Relaxed structures: amorphous Sc0.5Sn0.5O1.07N0.46 on 4H-SiC

The learned potential PET-MAD made the insulator by melting and quenching. DFT then relaxed each cell, the stacks only partly.

A periodic stack with two interfaces, and hydrogen caps where the channel is cut (C120H24N23O51Sc21Si120Sn21), relaxed in r2SCAN:
380
Lattice="9.2284 5.328 0 -9.2284 5.328 0 0 0 46.101" pbc="T T T"
Si 1.504 2.659 0.012
Si 4.574 2.684 0.025
Si -0.061 5.331 0
Si 6.081 5.339 0.038
Si 9.178 5.339 0.016
Si -6.179 5.34 0.071
Si 3.025 5.311 0.1
C -0.052 1.781 0.61
C -4.641 4.438 0.644
C -1.59 4.428 0.59
C 1.482 4.437 0.648
C 7.64 4.44 0.599
C -3.105 7.107 0.59
C -0.024 7.117 0.6
C 3.038 7.107 0.617
C 6.111 7.102 0.622
C 1.497 9.781 0.62
C 3.055 1.787 0.657
C 4.574 4.443 0.668
Si -3.078 1.779 2.506
Si -0.014 1.78 2.499
Si 3.074 1.779 2.526
Si -4.613 4.439 2.518
Si -1.548 4.433 2.49
Si 1.524 4.439 2.522
Si 4.609 4.44 2.539
Si 7.682 4.438 2.502
Si -3.076 7.103 2.497
Si -0.003 7.11 2.491
Si 3.067 7.109 2.509
Si 1.529 9.767 2.511
C -1.538 0.888 3.142
C 1.538 0.888 3.142
C -6.152 3.552 3.142
C -3.076 3.552 3.142
C 0 3.552 3.142
C 3.076 3.552 3.142
C 6.152 3.552 3.142
C -4.614 6.216 3.142
C -1.538 6.216 3.142
C 1.538 6.216 3.142
C 4.614 6.216 3.142
C 0 8.88 3.142
Si -1.538 0.888 5.036
Si 1.538 0.888 5.036
Si -6.152 3.552 5.036
Si -3.076 3.552 5.036
Si 0 3.552 5.036
Si 3.076 3.552 5.036
Si 6.152 3.552 5.036
Si -4.614 6.216 5.036
Si -1.538 6.216 5.036
Si 1.538 6.216 5.036
Si 4.614 6.216 5.036
Si 0 8.88 5.036
C -3.076 1.776 5.666
C 0 1.776 5.666
C 3.076 1.776 5.666
C -7.69 4.44 5.666
C -4.614 4.44 5.666
C -1.538 4.44 5.666
C 1.538 4.44 5.666
C 4.614 4.44 5.666
C 7.69 4.44 5.666
C -3.076 7.104 5.666
C 0 7.104 5.666
C 3.076 7.104 5.666
Si -3.076 1.776 7.554
Si 0 1.776 7.554
Si 3.076 1.776 7.554
Si -7.69 4.44 7.554
Si -4.614 4.44 7.554
Si -1.538 4.44 7.554
Si 1.538 4.44 7.554
Si 4.614 4.44 7.554
Si 7.69 4.44 7.554
Si -3.076 7.104 7.554
Si 0 7.104 7.554
Si 3.076 7.104 7.554
C 0 0 8.178
C -4.614 2.664 8.178
C -1.538 2.664 8.178
C 1.538 2.664 8.178
C 4.614 2.664 8.178
C -6.152 5.328 8.178
C -3.076 5.328 8.178
C 0 5.328 8.178
C 3.076 5.328 8.178
C 6.152 5.328 8.178
C -1.538 7.992 8.178
C 1.538 7.992 8.178
Si 0 0 10.071
Si -4.614 2.664 10.071
Si -1.538 2.664 10.071
Si 1.538 2.664 10.071
Si 4.614 2.664 10.071
Si -6.152 5.328 10.071
Si -3.076 5.328 10.071
Si 0 5.328 10.071
Si 3.076 5.328 10.071
Si 6.152 5.328 10.071
Si -1.538 7.992 10.071
Si 1.538 7.992 10.071
C -3.076 1.776 10.702
C 0 1.776 10.702
C 3.076 1.776 10.702
C -7.69 4.44 10.702
C -4.614 4.44 10.702
C -1.538 4.44 10.702
C 1.538 4.44 10.702
C 4.614 4.44 10.702
C 7.69 4.44 10.702
C -3.076 7.104 10.702
C 0 7.104 10.702
C 3.076 7.104 10.702
H -3.076 1.776 11.772
H 0 1.776 11.772
H 3.076 1.776 11.772
H -7.69 4.44 11.772
H -4.614 4.44 11.772
H -1.538 4.44 11.772
H 1.538 4.44 11.772
H 4.614 4.44 11.772
H 7.69 4.44 11.772
H -3.076 7.104 11.772
H 0 7.104 11.772
H 3.076 7.104 11.772
H -3.076 1.776 15.632
H 0 1.776 15.632
H 3.076 1.776 15.632
H -7.69 4.44 15.632
H -4.614 4.44 15.632
H -1.538 4.44 15.632
H 1.538 4.44 15.632
H 4.614 4.44 15.632
H 7.69 4.44 15.632
H -3.076 7.104 15.632
H 0 7.104 15.632
H 3.076 7.104 15.632
C -3.076 1.776 16.702
C 0 1.776 16.702
C 3.076 1.776 16.702
C -7.69 4.44 16.702
C -4.614 4.44 16.702
C -1.538 4.44 16.702
C 1.538 4.44 16.702
C 4.614 4.44 16.702
C 7.69 4.44 16.702
C -3.076 7.104 16.702
C 0 7.104 16.702
C 3.076 7.104 16.702
Si 0 0 17.333
Si -4.614 2.664 17.333
Si -1.538 2.664 17.333
Si 1.538 2.664 17.333
Si 4.614 2.664 17.333
Si -6.152 5.328 17.333
Si -3.076 5.328 17.333
Si 0 5.328 17.333
Si 3.076 5.328 17.333
Si 6.152 5.328 17.333
Si -1.538 7.992 17.333
Si 1.538 7.992 17.333
C 0 0 19.227
C -4.614 2.664 19.227
C -1.538 2.664 19.227
C 1.538 2.664 19.227
C 4.614 2.664 19.227
C -6.152 5.328 19.227
C -3.076 5.328 19.227
C 0 5.328 19.227
C 3.076 5.328 19.227
C 6.152 5.328 19.227
C -1.538 7.992 19.227
C 1.538 7.992 19.227
Si -3.076 1.776 19.85
Si 0 1.776 19.85
Si 3.076 1.776 19.85
Si -7.69 4.44 19.85
Si -4.614 4.44 19.85
Si -1.538 4.44 19.85
Si 1.538 4.44 19.85
Si 4.614 4.44 19.85
Si 7.69 4.44 19.85
Si -3.076 7.104 19.85
Si 0 7.104 19.85
Si 3.076 7.104 19.85
C -3.076 1.776 21.738
C 0 1.776 21.738
C 3.076 1.776 21.738
C -7.69 4.44 21.738
C -4.614 4.44 21.738
C -1.538 4.44 21.738
C 1.538 4.44 21.738
C 4.614 4.44 21.738
C 7.69 4.44 21.738
C -3.076 7.104 21.738
C 0 7.104 21.738
C 3.076 7.104 21.738
Si -1.538 0.888 22.368
Si 1.538 0.888 22.368
Si -6.152 3.552 22.368
Si -3.076 3.552 22.368
Si 0 3.552 22.368
Si 3.076 3.552 22.368
Si 6.152 3.552 22.368
Si -4.614 6.216 22.368
Si -1.538 6.216 22.368
Si 1.538 6.216 22.368
Si 4.614 6.216 22.368
Si 0 8.88 22.368
C -1.538 0.888 24.262
C 1.538 0.888 24.262
C -6.152 3.552 24.262
C -3.076 3.552 24.262
C 0 3.552 24.262
C 3.076 3.552 24.262
C 6.152 3.552 24.262
C -4.614 6.216 24.262
C -1.538 6.216 24.262
C 1.538 6.216 24.262
C 4.614 6.216 24.262
C 0 8.88 24.262
Si -3.074 1.774 24.907
Si 0 1.78 24.871
Si -7.682 4.442 24.864
Si -4.604 4.445 24.895
Si -1.541 4.437 24.888
Si 1.551 4.441 24.904
Si 4.622 4.438 24.923
Si -6.139 7.106 24.9
Si -3.06 7.101 24.917
Si 0.001 7.097 24.886
Si 3.088 7.095 24.88
Si -1.54 9.765 24.878
C 3.133 7.093 26.737
C -3.041 1.773 26.797
C 0.022 1.787 26.773
C -7.653 4.431 26.779
C -1.518 4.43 26.756
C 1.58 4.441 26.792
C 4.652 4.416 26.828
C -4.579 4.451 26.77
C -6.108 7.097 26.774
C -3.008 7.098 26.821
C 0.039 7.093 26.769
C -1.53 9.748 26.798
Si -9.196 5.335 27.215
Si 0.02 5.305 27.346
Si 1.607 7.952 27.325
Si -4.58 2.676 27.387
Si -1.514 2.678 27.436
Si 1.591 2.655 27.421
Si -6.101 5.336 27.41
Si -3.035 5.317 27.437
Si 3.131 5.334 27.461
Si 6.173 5.336 27.489
Si -4.556 7.954 27.466
Si -1.459 7.975 27.482
O 1.695 7.918 28.948
O -4.56 2.748 29.016
O -6.128 5.3 29.041
O -0.055 5.311 28.993
N 1.633 2.556 29.096
O -1.452 2.765 29.065
O -2.996 5.287 29.084
O 3.265 5.428 29.069
O -4.487 7.748 29.08
N 6.288 5.367 29.226
N -1.265 8.047 29.265
Sn 8.136 4.785 29.83
Sn 0.374 6.921 30.222
Sn 0.437 3.537 30.33
Sc -6.066 7.075 30.325
Sc -6.175 3.645 30.351
Sc -2.931 3.568 30.402
Sc 4.615 5.971 30.41
Sc -2.904 6.872 30.501
O 1.238 5.285 31.139
O 1.418 8.284 31.311
N 4.602 7.872 31.405
O -1.136 3.587 31.512
O 8.839 5.378 31.53
O -6.306 5.376 31.627
O -4.442 7.405 31.601
O -3.131 5.139 31.69
O 1.738 2.607 31.781
O -0.968 6.881 31.833
O 4.421 4.93 32.199
Sc -7.936 5.958 32.632
Sc 2.306 4.597 32.721
Sc -4.58 5.871 32.891
Sc -1.316 4.979 33.009
Sc 0.604 7.978 33.08
Sn 4.191 7.651 33.379
N 2.322 6.739 33.562
O 1.084 9.665 33.908
O 0.712 4.435 33.983
N -5.021 4.18 34.233
Sn 5.134 4.631 34.161
N -3.001 6.254 34.216
O -6.972 6.566 34.377
O -1.942 3.708 34.452
O 3.304 3.999 34.501
N 5.501 6.542 34.494
O -0.101 7.217 34.883
Sc 1.65 2.969 35.292
Sc -6.669 4.683 35.265
Sc -2.033 2.011 35.363
Sn 1.631 6.265 35.409
Sn -1.984 7.365 35.514
N 6.636 3.995 35.568
Sn -3.479 4.702 35.621
N -0.134 2.09 36.413
O 2.688 7.861 36.36
O -5.198 5.396 36.687
N 1.224 4.872 36.787
N -3.089 3.041 36.871
N -1.949 5.826 36.87
O 2.832 2.746 36.969
Sc -0.619 4.03 37.473
Sn 4.397 7.519 37.459
Sn 6.315 4.452 37.609
N 4.521 5.476 37.725
Sn 0.402 1.112 38.112
Sn 2.736 4.449 38.125
Sn -5.352 6.834 38.085
N -3.523 8.009 38.393
N 8.256 4.912 38.576
Sn -2.327 6.399 38.806
O 0.484 2.882 39.127
N -7.008 5.903 39.13
O -1.347 4.776 39.244
N 3.839 7.963 39.37
O 3.442 3.12 39.542
O -4.248 5.814 39.545
O 1.668 5.342 39.66
Sn -5.753 4.472 40.193
O -1.632 7.756 40.317
Sn -0.304 9.259 40.297
Sn 2.52 6.889 40.493
Sc 2.018 2.206 40.747
Sc -3.887 8.176 40.729
Sc -0.238 4.469 40.84
N 1.605 8.713 41.029
O 0.592 2.992 41.821
O 8.546 5.138 41.869
O 0.16 6.162 41.911
O 3.583 2.934 42.039
O -1.925 4.426 42.027
O 5.877 4.394 42.012
O -3.431 6.846 42.102
N -5.022 4.269 42.188
O -7.113 6.02 42.212
O 3.163 5.956 42.152
Sc -1.672 6.244 42.98
Sn -6.922 4.097 43.061
Sc -5.128 6.524 43.114
Sn 4.248 4.48 43.203
Sc 0.157 1.829 43.332
Sn -3.261 3.548 43.26
Sn 7.486 4.403 43.379
Sc 1.436 6.16 43.422
N -1.66 2.556 44.24
N -1.585 7.964 44.279
N 1.536 8.024 44.294
O -3.179 5.338 44.411
O 1.495 2.601 44.505
O 4.509 2.782 44.478
O 2.965 5.212 44.55
O 5.942 5.247 44.461
O 9.076 5.339 44.452
O -6.152 5.366 44.546
O -0.106 5.408 44.471
O 4.575 8.005 44.468
Si -1.6 2.648 45.967
Si -1.562 7.994 46.002
Si 1.51 8.029 46.023
Si -3.123 5.331 46.089
Si 4.578 7.992 46.092

A periodic stack with two interfaces, and hydrogen caps where the channel is cut (C120H24N23O51Sc21Si120Sn21), relaxed in r2SCAN:
380
Lattice="9.2284 5.328 0 -9.2284 5.328 0 0 0 45.573" pbc="T T T"
Si 0.026 0.023 0.013
Si 0.002 5.331 0.018
Si 6.161 5.337 0.002
Si 1.56 7.987 0.037
Si 4.636 7.966 0.036
Si -6.079 5.339 0.11
Si -3.129 5.336 0.091
C -3.058 1.768 0.637
C 0.021 1.786 0.637
C 3.106 1.798 0.625
C 1.554 4.44 0.574
C -7.657 4.453 0.606
C -1.551 4.453 0.617
C 4.617 4.459 0.596
C -3.086 7.123 0.617
C 0.011 7.11 0.633
C 3.09 7.101 0.639
C -1.524 9.774 0.597
C -4.604 4.399 0.699
Si 0.003 1.778 2.513
Si 3.083 1.782 2.518
Si -7.685 4.443 2.519
Si -1.541 4.443 2.516
Si 1.543 4.44 2.492
Si 4.613 4.443 2.501
Si 7.691 4.441 2.502
Si -3.078 7.11 2.512
Si 0 7.104 2.514
Si 3.079 7.098 2.521
Si 6.157 7.099 2.519
Si -4.612 4.428 2.56
C -1.538 0.888 3.142
C 1.538 0.888 3.142
C -6.152 3.552 3.142
C -3.076 3.552 3.142
C 0 3.552 3.142
C 3.076 3.552 3.142
C 6.152 3.552 3.142
C -4.614 6.216 3.142
C -1.538 6.216 3.142
C 1.538 6.216 3.142
C 4.614 6.216 3.142
C 0 8.88 3.142
Si -1.538 0.888 5.036
Si 1.538 0.888 5.036
Si -6.152 3.552 5.036
Si -3.076 3.552 5.036
Si 0 3.552 5.036
Si 3.076 3.552 5.036
Si 6.152 3.552 5.036
Si -4.614 6.216 5.036
Si -1.538 6.216 5.036
Si 1.538 6.216 5.036
Si 4.614 6.216 5.036
Si 0 8.88 5.036
C -3.076 1.776 5.666
C 0 1.776 5.666
C 3.076 1.776 5.666
C -7.69 4.44 5.666
C -4.614 4.44 5.666
C -1.538 4.44 5.666
C 1.538 4.44 5.666
C 4.614 4.44 5.666
C 7.69 4.44 5.666
C -3.076 7.104 5.666
C 0 7.104 5.666
C 3.076 7.104 5.666
Si -3.076 1.776 7.554
Si 0 1.776 7.554
Si 3.076 1.776 7.554
Si -7.69 4.44 7.554
Si -4.614 4.44 7.554
Si -1.538 4.44 7.554
Si 1.538 4.44 7.554
Si 4.614 4.44 7.554
Si 7.69 4.44 7.554
Si -3.076 7.104 7.554
Si 0 7.104 7.554
Si 3.076 7.104 7.554
C 0 0 8.178
C -4.614 2.664 8.178
C -1.538 2.664 8.178
C 1.538 2.664 8.178
C 4.614 2.664 8.178
C -6.152 5.328 8.178
C -3.076 5.328 8.178
C 0 5.328 8.178
C 3.076 5.328 8.178
C 6.152 5.328 8.178
C -1.538 7.992 8.178
C 1.538 7.992 8.178
Si 0 0 10.071
Si -4.614 2.664 10.071
Si -1.538 2.664 10.071
Si 1.538 2.664 10.071
Si 4.614 2.664 10.071
Si -6.152 5.328 10.071
Si -3.076 5.328 10.071
Si 0 5.328 10.071
Si 3.076 5.328 10.071
Si 6.152 5.328 10.071
Si -1.538 7.992 10.071
Si 1.538 7.992 10.071
C -3.076 1.776 10.702
C 0 1.776 10.702
C 3.076 1.776 10.702
C -7.69 4.44 10.702
C -4.614 4.44 10.702
C -1.538 4.44 10.702
C 1.538 4.44 10.702
C 4.614 4.44 10.702
C 7.69 4.44 10.702
C -3.076 7.104 10.702
C 0 7.104 10.702
C 3.076 7.104 10.702
H -3.076 1.776 11.772
H 0 1.776 11.772
H 3.076 1.776 11.772
H -7.69 4.44 11.772
H -4.614 4.44 11.772
H -1.538 4.44 11.772
H 1.538 4.44 11.772
H 4.614 4.44 11.772
H 7.69 4.44 11.772
H -3.076 7.104 11.772
H 0 7.104 11.772
H 3.076 7.104 11.772
H -3.076 1.776 15.632
H 0 1.776 15.632
H 3.076 1.776 15.632
H -7.69 4.44 15.632
H -4.614 4.44 15.632
H -1.538 4.44 15.632
H 1.538 4.44 15.632
H 4.614 4.44 15.632
H 7.69 4.44 15.632
H -3.076 7.104 15.632
H 0 7.104 15.632
H 3.076 7.104 15.632
C -3.076 1.776 16.702
C 0 1.776 16.702
C 3.076 1.776 16.702
C -7.69 4.44 16.702
C -4.614 4.44 16.702
C -1.538 4.44 16.702
C 1.538 4.44 16.702
C 4.614 4.44 16.702
C 7.69 4.44 16.702
C -3.076 7.104 16.702
C 0 7.104 16.702
C 3.076 7.104 16.702
Si 0 0 17.333
Si -4.614 2.664 17.333
Si -1.538 2.664 17.333
Si 1.538 2.664 17.333
Si 4.614 2.664 17.333
Si -6.152 5.328 17.333
Si -3.076 5.328 17.333
Si 0 5.328 17.333
Si 3.076 5.328 17.333
Si 6.152 5.328 17.333
Si -1.538 7.992 17.333
Si 1.538 7.992 17.333
C 0 0 19.227
C -4.614 2.664 19.227
C -1.538 2.664 19.227
C 1.538 2.664 19.227
C 4.614 2.664 19.227
C -6.152 5.328 19.227
C -3.076 5.328 19.227
C 0 5.328 19.227
C 3.076 5.328 19.227
C 6.152 5.328 19.227
C -1.538 7.992 19.227
C 1.538 7.992 19.227
Si -3.076 1.776 19.85
Si 0 1.776 19.85
Si 3.076 1.776 19.85
Si -7.69 4.44 19.85
Si -4.614 4.44 19.85
Si -1.538 4.44 19.85
Si 1.538 4.44 19.85
Si 4.614 4.44 19.85
Si 7.69 4.44 19.85
Si -3.076 7.104 19.85
Si 0 7.104 19.85
Si 3.076 7.104 19.85
C -3.076 1.776 21.738
C 0 1.776 21.738
C 3.076 1.776 21.738
C -7.69 4.44 21.738
C -4.614 4.44 21.738
C -1.538 4.44 21.738
C 1.538 4.44 21.738
C 4.614 4.44 21.738
C 7.69 4.44 21.738
C -3.076 7.104 21.738
C 0 7.104 21.738
C 3.076 7.104 21.738
Si -1.538 0.888 22.369
Si 1.538 0.888 22.369
Si -6.152 3.552 22.369
Si -3.076 3.552 22.369
Si 0 3.552 22.369
Si 3.076 3.552 22.369
Si 6.152 3.552 22.369
Si -4.614 6.216 22.369
Si -1.538 6.216 22.369
Si 1.538 6.216 22.369
Si 4.614 6.216 22.369
Si 0 8.88 22.369
C -1.538 0.888 24.262
C 1.538 0.888 24.262
C -6.152 3.552 24.262
C -3.076 3.552 24.262
C 0 3.552 24.262
C 3.076 3.552 24.262
C 6.152 3.552 24.262
C -4.614 6.216 24.262
C -1.538 6.216 24.262
C 1.538 6.216 24.262
C 4.614 6.216 24.262
C 0 8.88 24.262
Si -3.077 1.777 24.88
Si 0.002 1.771 24.889
Si 3.079 1.779 24.914
Si -7.683 4.44 24.908
Si -4.62 4.444 24.89
Si -1.543 4.433 24.893
Si 1.539 4.433 24.898
Si 4.606 4.443 24.893
Si 7.689 4.443 24.89
Si -3.082 7.099 24.881
Si -0.002 7.096 24.888
Si 3.069 7.097 24.903
C -3.092 7.091 26.746
C -0.002 1.756 26.775
C 3.084 1.798 26.82
C -7.681 4.44 26.802
C -4.635 4.447 26.757
C -1.559 4.411 26.785
C 1.513 4.41 26.799
C 7.68 4.445 26.791
C 4.586 4.453 26.771
C -0.02 7.077 26.777
C 3.044 7.083 26.79
C 6.139 7.107 26.754
Si -1.572 7.976 27.341
Si 4.585 8.007 27.35
Si -1.547 2.621 27.392
Si 1.521 2.637 27.428
Si 4.647 2.693 27.414
Si -3.109 5.316 27.406
Si -0.028 5.29 27.369
Si 6.12 5.34 27.356
Si 1.506 7.984 27.422
Si 0.009 10.647 27.404
Si 3.023 5.3 27.465
Si -6.13 5.352 27.474
O -1.481 2.558 29.049
O -3.104 5.279 29.02
O 6.043 5.38 29.01
O -1.602 7.984 28.977
O 4.565 8.004 28.968
O -4.392 8.115 29.042
O 1.411 2.625 29.103
O -0.059 5.239 29.056
O -9.14 5.358 29.068
N 1.353 8.009 29.135
N 2.933 5.251 29.21
N -6.081 5.502 29.183
Sn 4.458 6.328 30.014
Sn -0.115 7.07 30.144
Sn -7.29 4.287 30.177
Sc -1.866 4.285 30.197
Sn -0.15 1.509 30.437
Sc 6.592 3.842 30.373
Sc -5.164 6.922 30.418
Sn 1.605 4.202 30.463
O -1.495 6.054 31.09
O 7.587 5.679 31.298
O -0.769 8.59 31.32
N -0.111 3.337 31.413
O 5.255 7.435 31.449
O 5.021 4.985 31.486
O 1.206 6.005 31.48
O 2.922 3.018 31.563
O 2.817 8.352 31.607
N -8.103 5.492 31.698
O -3.578 7.894 31.671
O -2.689 4.173 32.084
N -4.9 5.7 32.248
Sc -2.82 6.214 32.493
Sc -4.615 3.628 32.588
Sc 6.248 6.248 32.707
Sc -0.542 9.846 32.725
Sc 4.348 3.722 32.823
Sn 2.078 7.067 32.934
Sn -6.682 5.921 33.14
Sc -1.221 3.539 33.262
O -0.913 1.328 33.618
O 6.697 4.413 33.617
O 0.452 8.001 33.771
N 3.345 5.777 33.865
O -3.251 2.58 33.985
O -6.207 4.004 34.038
O -1.591 5.53 34.019
N 1.945 1.82 34.672
O 4.713 3.08 34.85
Sn -0.535 6.827 35.075
Sn 0.128 1.226 35.354
Sn 6.384 4.135 35.584
Sn -3.006 2.173 35.938
N 0.795 5.542 35.865
Sn 2.988 5.757 35.903
N -1.032 2.826 36.018
Sc -5.841 3.868 35.965
Sc 3.447 2.319 36.183
N 8.459 4.94 36.208
N -1.882 7.729 36.327
O -3.869 3.875 36.42
N 5.264 5.728 36.413
N -5.944 5.694 36.83
O 2.874 7.51 36.805
O 2.741 4.038 37.109
Sn -0.274 4.353 37.114
Sc -3.817 5.616 37.553
Sn -0.677 8.833 37.696
O -4.266 7.575 37.942
O -1.839 5.306 38.113
Sc -6.584 5.595 38.704
N 0.281 7.415 38.822
O 7.154 4.227 39.045
Sn 2.345 3.854 39.113
N 0.389 4.214 39.075
O -4.77 4.755 39.078
O 0.774 10.088 39.105
O 2.225 1.962 39.431
Sn -1.06 0.775 39.494
Sn 4.679 6.29 39.557
Sn -0.666 5.841 39.714
Sc -3.725 8.336 39.69
N 3.949 4.423 40.175
Sn 1.289 8.412 40.275
O -4.13 6.721 40.895
Sc -4.439 4.722 40.975
O -6.214 3.651 41.202
O 1.634 6.685 41.413
O -2.934 3.519 41.54
N -1.396 6.091 41.549
O 7.616 6.118 41.507
O 6.116 3.698 41.71
O 4.718 6.409 41.746
O 0 8.883 41.683
Sc 4.426 4.449 42.527
Sc -3.103 7.212 42.572
Sn 1.537 0.963 42.656
Sn -2.906 1.854 42.723
Sc 3.076 7.369 42.68
Sc -1.4 9.765 42.706
Sc -1.59 4.457 42.833
Sc 0.053 7.063 42.787
N -4.673 5.256 43.309
N -1.539 7.958 43.827
O 1.639 2.55 43.919
N -1.526 2.702 43.872
O 4.653 2.8 43.862
O -9.149 5.346 43.939
N -3.447 5.311 43.881
N -5.797 5.361 43.908
O 3.177 5.449 43.853
O 6.137 5.362 43.883
O -0.092 5.348 43.952
O 1.616 7.908 43.972
O 4.654 7.92 43.956
Si 1.554 2.651 45.536
Si 4.622 2.702 45.523
Si 3.085 5.35 45.51
Si -1.53 7.985 45.52
Si -1.52 2.657 45.557
